Relaxed surfaces of YHf3N4 (P63/mmc)

Miller indices refer to the conventional cell with roughly a = 3.3 Å, c = 21.5 Å. A slab's termination, or an adsorbate's site, needn't be the most stable one. Unless it was free, the lattice is the bulk crystal's, which may come from another functional.

A (10-12) slab with OH added as an adsorbate (HHf48N64OY16), relaxed in r2SCAN with the first 64 atoms held:
130
Lattice="6.4849 0 0 0 22.211 0 0 0 30.8096" pbc="T T F"
N 0 16.976 6.781
N 3.242 16.976 6.781
Hf 1.621 17.808 7.682
Hf 4.864 17.808 7.682
Y 0 15.007 7.864
Y 3.242 15.007 7.864
N 1.621 13.301 8.421
N 4.864 13.301 8.421
N 0 18.997 8.993
N 3.242 18.997 8.993
Hf 0 12.035 9.17
Hf 3.242 12.035 9.17
N 1.621 16.316 9.164
N 4.864 16.316 9.164
N 1.621 10.501 9.643
N 4.864 10.501 9.643
Hf 1.621 19.884 10.191
Hf 4.864 19.884 10.191
Hf 0 9.115 10.318
Hf 3.242 9.115 10.318
Hf 0 17.16 10.428
Hf 3.242 17.16 10.428
N 1.621 7.599 10.661
N 4.864 7.599 10.661
Y 1.621 14.401 10.681
Y 4.864 14.401 10.681
N 0 12.685 11.166
N 3.242 12.685 11.166
Hf 0 6.152 11.289
Hf 3.242 6.152 11.289
N 0 20.973 11.283
N 3.242 20.973 11.283
N 1.621 4.696 11.622
N 4.864 4.696 11.622
N 1.621 18.311 11.568
N 4.864 18.311 11.568
Hf 1.621 11.339 11.873
Hf 4.864 11.339 11.873
Y 0 2.983 12.045
Y 3.242 2.983 12.045
N 0 15.625 11.983
N 3.242 15.625 11.983
N 0 9.808 12.29
N 3.242 9.808 12.29
Hf 1.621 22.097 12.418
Hf 4.864 22.097 12.418
Hf 1.621 8.352 12.918
Hf 4.864 8.352 12.918
Hf 0 19.31 12.87
Hf 3.242 19.31 12.87
N 0 6.771 13.242
N 3.242 6.771 13.242
Hf 1.621 16.595 13.164
Hf 4.864 16.595 13.164
Y 0 13.72 13.481
Y 3.242 13.72 13.481
N 0 0.825 13.59
N 3.242 0.825 13.59
Hf 1.621 5.252 13.876
Hf 4.864 5.252 13.876
N 1.621 20.479 13.899
N 4.864 20.479 13.899
N 1.621 12.007 14.032
N 4.864 12.007 14.032
N 0 3.813 14.28
N 3.242 3.812 14.28
Hf 0 10.572 14.44
Hf 3.242 10.574 14.438
N 0 17.583 14.388
N 3.242 17.554 14.409
Y 1.621 2.101 14.825
Y 4.864 2.101 14.825
N 1.601 14.984 14.757
N 4.884 14.984 14.757
N 1.62 9.053 15.07
N 4.865 9.053 15.07
Hf 0 21.439 15.153
Hf 3.242 21.441 15.155
Hf 0 7.473 15.392
Hf 3.243 7.478 15.389
Hf 1.628 18.735 15.452
Hf 4.857 18.735 15.452
Hf 0 15.992 15.881
Hf 3.242 15.965 15.897
N 1.622 6.015 16.019
N 4.863 6.015 16.019
N 1.62 0.207 16.326
N 4.865 0.207 16.326
Y 1.614 12.845 16.287
Y 4.871 12.846 16.287
Hf 0 4.483 16.436
Hf 3.242 4.484 16.435
N 0 11.117 16.698
N 3.243 11.135 16.675
N 0 19.742 16.738
N 3.242 19.729 16.747
Hf 1.622 9.671 17.025
Hf 4.863 9.671 17.025
N 1.621 17.058 17.04
N 4.864 17.059 17.04
N 1.622 3.142 17.144
N 4.863 3.142 17.144
O 0 14.251 17.284
Y 0 1.423 17.629
Y 3.242 1.423 17.629
N 0 8.223 17.644
N 3.242 8.229 17.654
Hf 1.626 20.879 17.883
Hf 4.859 20.879 17.883
Hf 1.621 6.71 17.992
Hf 4.864 6.71 17.992
Hf 0 18.18 18.117
Hf 3.243 18.154 18.133
H 0.004 14.487 18.216
N 0 5.325 18.666
N 3.242 5.324 18.666
Hf 1.621 3.793 19.14
Hf 4.864 3.794 19.14
N 0 21.729 19.15
N 3.242 21.729 19.152
N 1.619 19.046 19.328
N 4.866 19.046 19.328
N 0 2.53 19.891
N 3.242 2.531 19.89
Y 1.621 0.824 20.447
Y 4.864 0.824 20.447
Hf 0 20.238 20.631
Hf 3.242 20.237 20.634
N 1.621 21.07 21.535
N 4.864 21.071 21.535

A (10-10) slab with OH added as an adsorbate (HHf48N64OY16), relaxed in r2SCAN with the first 64 atoms held:
130
Lattice="6.4849 0 0 0 21.4892 0 0 0 31.2124" pbc="T T F"
Y 0 16.117 6.49
Y 3.242 16.117 6.49
N 1.621 14.528 7.356
N 4.864 14.528 7.356
N 1.621 17.706 7.356
N 4.864 17.706 7.356
Hf 0 13.433 8.346
Hf 3.242 13.433 8.346
Hf 0 18.801 8.346
Hf 3.242 18.801 8.346
N 1.621 11.986 9.181
N 4.864 11.986 9.181
Y 1.621 16.117 9.234
Y 4.864 16.117 9.234
N 1.621 20.248 9.181
N 4.864 20.248 9.181
Hf 0 0 10.144
Hf 3.242 0 10.144
Hf 0 10.745 10.144
Hf 3.242 10.745 10.144
N 0 14.552 10.144
N 3.242 14.552 10.144
N 0 17.682 10.144
N 3.242 17.682 10.144
N 1.621 1.296 11.08
N 4.864 1.296 11.08
N 1.621 9.448 11.08
N 4.864 9.448 11.08
Hf 1.621 13.36 11.08
Hf 4.864 13.36 11.08
Hf 1.621 18.874 11.08
Hf 4.864 18.874 11.08
Hf 0 2.615 12.016
Hf 3.242 2.615 12.016
Hf 0 8.13 12.016
Hf 3.242 8.13 12.016
N 0 12.041 12.016
N 3.242 12.041 12.016
Y 0 16.117 12.016
Y 3.242 16.117 12.016
N 0 20.193 12.016
N 3.242 20.193 12.016
Hf 1.621 0 12.952
Hf 4.864 0 12.952
N 1.621 3.807 12.952
N 4.864 3.807 12.952
N 1.621 6.937 12.952
N 4.864 6.937 12.952
Hf 1.621 10.745 12.952
Hf 4.864 10.745 12.952
N 1.621 14.552 12.952
N 4.864 14.552 12.952
N 1.621 17.682 12.952
N 4.864 17.682 12.952
N 0 1.296 13.888
N 3.242 1.296 13.888
Y 0 5.372 13.888
Y 3.242 5.372 13.888
N 0 9.448 13.888
N 3.242 9.448 13.888
Hf 0 13.36 13.888
Hf 3.242 13.36 13.888
Hf 0 18.874 13.888
Hf 3.242 18.874 13.888
Hf 1.622 2.597 14.844
Hf 4.863 2.597 14.844
Hf 1.622 8.148 14.844
Hf 4.863 8.148 14.844
N 1.621 12.047 14.856
N 4.864 12.047 14.856
N 1.621 20.187 14.856
N 4.864 20.187 14.856
Y 1.621 16.117 15.071
Y 4.864 16.117 15.071
Hf 0 0.054 15.743
Hf 3.242 0.055 15.744
N 0 3.84 15.722
N 3.242 3.841 15.723
N 0 6.904 15.722
N 3.242 6.903 15.723
Hf 0 10.691 15.743
Hf 3.242 10.69 15.744
N 0 14.471 15.836
N 3.242 14.471 15.835
N 0 17.763 15.836
N 3.242 17.763 15.835
Hf 1.622 13.188 16.621
Hf 4.863 13.188 16.621
Hf 1.622 19.046 16.621
Hf 4.863 19.046 16.621
N 1.62 1.326 16.709
N 4.865 1.326 16.709
Y 1.623 5.372 16.695
Y 4.862 5.372 16.695
N 1.62 9.419 16.709
N 4.865 9.419 16.709
Hf 0 2.641 17.589
Hf 3.242 2.643 17.59
Hf 0 8.104 17.589
Hf 3.242 8.102 17.59
N 0 12.012 17.677
N 3.242 12.015 17.679
N 0 20.222 17.677
N 3.242 20.219 17.679
Hf 1.622 0.102 18.446
Hf 4.863 0.101 18.446
Hf 1.622 10.643 18.446
Hf 4.863 10.643 18.446
N 1.625 3.804 18.579
N 4.86 3.804 18.579
N 1.625 6.941 18.579
N 4.86 6.941 18.579
N 0 1.29 19.489
N 3.242 1.288 19.493
Y 0 5.372 19.454
Y 3.242 5.372 19.49
N 0 9.454 19.489
N 3.242 9.457 19.493
Hf 1.621 2.701 20.353
Hf 4.864 2.701 20.353
Hf 1.621 8.044 20.353
Hf 4.864 8.044 20.353
N 0 3.795 21.302
N 0 6.95 21.302
N 3.242 3.794 21.368
N 3.242 6.95 21.368
Y 1.564 5.372 22.294
Y 4.921 5.372 22.294
O 0 5.372 23.947
H -0.001 5.372 24.902

A (10-10) slab with OH added as an adsorbate (HHf48N64OY16), relaxed in r2SCAN with the first 64 atoms held:
130
Lattice="6.4849 0 0 0 21.4892 0 0 0 31.2124" pbc="T T F"
Y 0 16.117 6.49
Y 3.242 16.117 6.49
N 1.621 14.528 7.356
N 4.864 14.528 7.356
N 1.621 17.706 7.356
N 4.864 17.706 7.356
Hf 0 13.433 8.346
Hf 3.242 13.433 8.346
Hf 0 18.801 8.346
Hf 3.242 18.801 8.346
N 1.621 11.986 9.181
N 4.864 11.986 9.181
Y 1.621 16.117 9.234
Y 4.864 16.117 9.234
N 1.621 20.248 9.181
N 4.864 20.248 9.181
Hf 0 0 10.144
Hf 3.242 0 10.144
Hf 0 10.745 10.144
Hf 3.242 10.745 10.144
N 0 14.552 10.144
N 3.242 14.552 10.144
N 0 17.682 10.144
N 3.242 17.682 10.144
N 1.621 1.296 11.08
N 4.864 1.296 11.08
N 1.621 9.448 11.08
N 4.864 9.448 11.08
Hf 1.621 13.36 11.08
Hf 4.864 13.36 11.08
Hf 1.621 18.874 11.08
Hf 4.864 18.874 11.08
Hf 0 2.615 12.016
Hf 3.242 2.615 12.016
Hf 0 8.13 12.016
Hf 3.242 8.13 12.016
N 0 12.041 12.016
N 3.242 12.041 12.016
Y 0 16.117 12.016
Y 3.242 16.117 12.016
N 0 20.193 12.016
N 3.242 20.193 12.016
Hf 1.621 0 12.952
Hf 4.864 0 12.952
N 1.621 3.807 12.952
N 4.864 3.807 12.952
N 1.621 6.937 12.952
N 4.864 6.937 12.952
Hf 1.621 10.745 12.952
Hf 4.864 10.745 12.952
N 1.621 14.552 12.952
N 4.864 14.552 12.952
N 1.621 17.682 12.952
N 4.864 17.682 12.952
N 0 1.296 13.888
N 3.242 1.296 13.888
Y 0 5.372 13.888
Y 3.242 5.372 13.888
N 0 9.448 13.888
N 3.242 9.448 13.888
Hf 0 13.36 13.888
Hf 3.242 13.36 13.888
Hf 0 18.874 13.888
Hf 3.242 18.874 13.888
Hf 1.621 2.596 14.843
Hf 4.864 2.598 14.846
Hf 1.621 8.149 14.843
Hf 4.864 8.146 14.846
N 1.621 12.048 14.855
N 4.864 12.045 14.858
N 1.621 20.186 14.855
N 4.864 20.189 14.858
Y 1.621 16.117 15.07
Y 4.864 16.117 15.071
Hf 0.005 0.055 15.744
Hf 3.237 0.055 15.744
N 0.001 3.841 15.722
N 3.242 3.841 15.722
N 0.001 6.904 15.722
N 3.242 6.904 15.722
Hf 0.005 10.69 15.744
Hf 3.237 10.69 15.744
N -0.001 14.47 15.836
N 3.243 14.47 15.836
N -0.001 17.764 15.836
N 3.243 17.764 15.836
Hf 1.621 13.188 16.621
Hf 4.864 13.187 16.622
Hf 1.621 19.045 16.621
Hf 4.864 19.047 16.622
N 1.621 1.328 16.71
N 4.864 1.324 16.707
Y 1.621 5.372 16.701
Y 4.864 5.372 16.684
N 1.621 9.417 16.711
N 4.864 9.421 16.707
Hf 0.001 2.641 17.586
Hf 3.242 2.641 17.586
Hf 0.001 8.104 17.586
Hf 3.242 8.104 17.586
N 3.244 12.014 17.679
N 6.483 12.014 17.679
N 3.244 20.22 17.679
N 6.483 20.22 17.679
Hf 1.621 0.1 18.445
Hf 4.864 0.106 18.449
Hf 1.621 10.644 18.445
Hf 4.864 10.638 18.449
N 1.621 3.806 18.596
N 4.864 3.801 18.569
N 1.621 6.939 18.596
N 4.864 6.944 18.569
N 0 1.293 19.496
N 3.243 1.293 19.496
Y 3.263 5.372 19.466
Y 6.464 5.372 19.466
N -0.001 9.452 19.496
N 3.243 9.452 19.496
Hf 4.864 2.705 20.35
Hf 4.864 8.04 20.35
Hf 1.621 2.686 20.351
Hf 1.621 8.059 20.351
N 0 3.803 21.339
N 3.242 3.803 21.339
N 0 6.942 21.339
N 3.242 6.942 21.339
Y 4.864 5.373 22.208
Y 1.621 5.371 22.326
O 1.621 5.37 24.387
H 1.621 5.356 25.34

A (0001) slab with N added as an adsorbate (Hf24N33Y8), relaxed in RPBE with the first 54 atoms held:
65
Lattice="3.2767 5.6755 0 -3.2767 5.6755 0 0 0 36.9988" pbc="T T F"
Y -1.638 6.796 6.584
Y 1.638 6.796 6.584
N 0 0.073 7.913
N 0 5.748 7.913
N -1.638 8.434 8.065
N 1.638 8.434 8.065
Hf -1.638 4.691 9.061
Hf 1.638 4.691 9.061
Hf 0 1.926 9.247
Hf 0 7.601 9.247
N 0 3.797 10.499
N -1.638 6.572 10.516
N 1.638 6.572 10.516
N 0 9.473 10.499
Hf 0 5.644 11.807
Hf -1.638 8.501 11.824
Hf 1.638 8.501 11.824
Hf 0 11.32 11.807
N 0 1.871 13.13
N -1.638 4.726 13.129
N 1.638 4.726 13.129
N 0 7.546 13.13
Hf 0 3.77 14.46
Hf -1.638 6.612 14.472
Hf 1.638 6.612 14.472
Hf 0 9.445 14.46
N 0 5.663 15.672
N -1.638 8.497 15.676
N 1.638 8.497 15.676
N 0 11.338 15.672
Y -1.638 4.721 17.247
Y 1.638 4.721 17.247
Y 0 1.883 17.252
Y 0 7.558 17.252
N 0 5.659 18.823
N -1.638 8.5 18.826
N 1.638 8.5 18.826
N 0 11.335 18.823
Hf 0 3.775 20.027
Hf -1.638 6.608 20.039
Hf 1.638 6.608 20.039
Hf 0 9.45 20.027
N 0 1.888 21.369
N -1.638 4.709 21.369
N 1.638 4.709 21.369
N 0 7.563 21.369
Hf 0 5.663 22.674
Hf -1.638 8.482 22.691
Hf 1.638 8.482 22.691
Hf 0 11.339 22.674
N 0 3.734 23.982
N -1.638 6.635 24
N 1.638 6.635 24
N 0 9.41 23.982
Hf -1.638 4.741 25.305
Hf 1.639 4.756 25.288
Hf -0.007 1.852 25.465
Hf 0.007 7.528 25.466
N -0.003 5.606 26.392
N 0.003 11.282 26.392
N -1.638 2.856 26.511
N 1.638 2.914 26.537
Y 0.078 3.971 28.08
Y -0.078 9.649 28.083
N 1.638 4.232 29.349
